Relaxed structures from a DFT study of the reaction NH3(g) + CH3* → NH2* + CH4(g) (exchange with a surface group; the molecule's H atom bonds to the surface group's C atom, and the rest of the molecule stays on the surface) at a surface Ga atom on otherwise H-covered GaN(0001)

They can include metastable forms and reference structures, such as a clean host or a free molecule. Learned potentials proposed many of the starting structures, and made any amorphous part.

A slab (B3CF9Ga48H23N49), relaxed in r2SCAN+rVV10 with the first 45 atoms held:
133
Lattice="11.0051 0 0 -5.5026 9.5307 0 0 0 27.5" pbc="T T F"
F 3.091 1.156 6
F 8.459 2.099 6
F -0.544 3.099 6
F -2.412 4.332 6
F 2.956 5.276 6
F 4.958 6.276 6
F 3.091 7.509 6
F -2.546 8.453 6
F -0.544 9.453 6
B 3.668 0 6.457
B -1.834 3.177 6.457
B 3.668 6.354 6.457
H 9.171 0 6.987
H 0.917 1.588 6.987
H 6.42 1.588 6.987
H 3.668 3.177 6.987
H 0.917 4.765 6.987
H 6.42 4.765 6.987
H -1.834 6.354 6.987
H -4.585 7.942 6.987
H 0.917 7.942 6.987
N 3.668 0 7.997
N 9.171 0 7.997
N 0.917 1.588 7.997
N 6.42 1.588 7.997
N -1.834 3.177 7.997
N 3.668 3.177 7.997
N 0.917 4.765 7.997
N 6.42 4.765 7.997
N -1.834 6.354 7.997
N 3.668 6.354 7.997
N -4.585 7.942 7.997
N 0.917 7.942 7.997
Ga 1.834 0 8.635
Ga 7.337 0 8.635
Ga -0.917 1.588 8.635
Ga 4.586 1.588 8.635
Ga 1.834 3.177 8.635
Ga 7.337 3.177 8.635
Ga -0.917 4.765 8.635
Ga 4.585 4.765 8.635
Ga -3.668 6.354 8.635
Ga 1.834 6.354 8.635
Ga -0.917 7.942 8.635
Ga 4.585 7.942 8.635
N 1.829 0 10.576
N 7.335 0.001 10.567
N -0.914 1.585 10.581
N 4.588 1.594 10.576
N 1.835 3.176 10.567
N 7.332 3.175 10.581
N -0.915 4.769 10.581
N 4.587 4.761 10.581
N -3.668 6.355 10.566
N 1.83 6.354 10.581
N -0.914 7.939 10.576
N 4.588 7.946 10.581
Ga 3.669 0.002 11.22
Ga 9.169 0 11.222
Ga 0.921 1.588 11.229
Ga 6.415 1.587 11.23
Ga -1.834 3.177 11.223
Ga 3.668 3.173 11.231
Ga 0.919 4.763 11.225
Ga 6.421 4.767 11.222
Ga -1.834 6.357 11.226
Ga 3.668 6.354 11.224
Ga -4.583 7.944 11.226
Ga 0.915 7.943 11.227
N 3.67 0.003 13.167
N 9.165 0 13.16
N 0.925 1.591 13.165
N 6.414 1.581 13.167
N -1.835 3.177 13.191
N 3.663 3.171 13.168
N 0.921 4.759 13.164
N 6.424 4.77 13.159
N -1.839 6.36 13.16
N 3.668 6.354 13.192
N -4.578 7.941 13.162
N 0.915 7.948 13.162
Ga 1.834 0 13.821
Ga 7.335 -0.001 13.843
Ga -0.898 1.563 13.797
Ga 4.584 1.592 13.836
Ga 7.304 3.173 13.797
Ga 4.6 4.736 13.799
Ga -0.905 4.795 13.796
Ga -3.667 6.356 13.841
Ga 1.803 6.356 13.799
Ga -0.917 7.942 13.819
Ga 4.605 7.968 13.797
Ga 1.836 3.175 13.854
N 1.825 -0.001 15.753
N 4.588 1.602 15.776
N 10.096 1.566 15.762
N 1.832 3.177 15.77
N 7.311 3.176 15.763
N 4.603 4.748 15.76
N -0.908 4.786 15.761
N -3.667 6.353 15.756
N 1.811 6.351 15.768
N -0.911 7.932 15.75
N 4.598 7.965 15.764
N 1.837 9.527 15.758
Ga 9.17 3.176 16.027
Ga 3.671 6.353 16.027
Ga -1.834 9.528 16.289
Ga 9.143 0 16.512
Ga 0.931 1.592 16.488
Ga 6.422 1.565 16.492
Ga 3.653 3.178 16.521
Ga 0.925 4.741 16.512
Ga 6.436 4.79 16.506
Ga -1.85 6.366 16.485
Ga -4.566 7.933 16.481
Ga 0.914 7.961 16.482
H 0.916 1.54 18.046
H -1.833 6.392 18.045
H -4.545 7.959 18.045
H 0.874 7.962 18.046
H 6.429 1.553 18.051
H 0.885 4.778 18.063
H 6.433 4.767 18.058
H 3.673 9.525 18.063
N -1.838 9.452 18.33
C 3.662 3.295 18.494
H 3.755 0.847 18.744
H -1.06 8.876 18.652
H -2.707 9.032 18.659
H 3.59 4.343 18.798
H 2.8 2.789 18.935
H 4.589 2.91 18.922
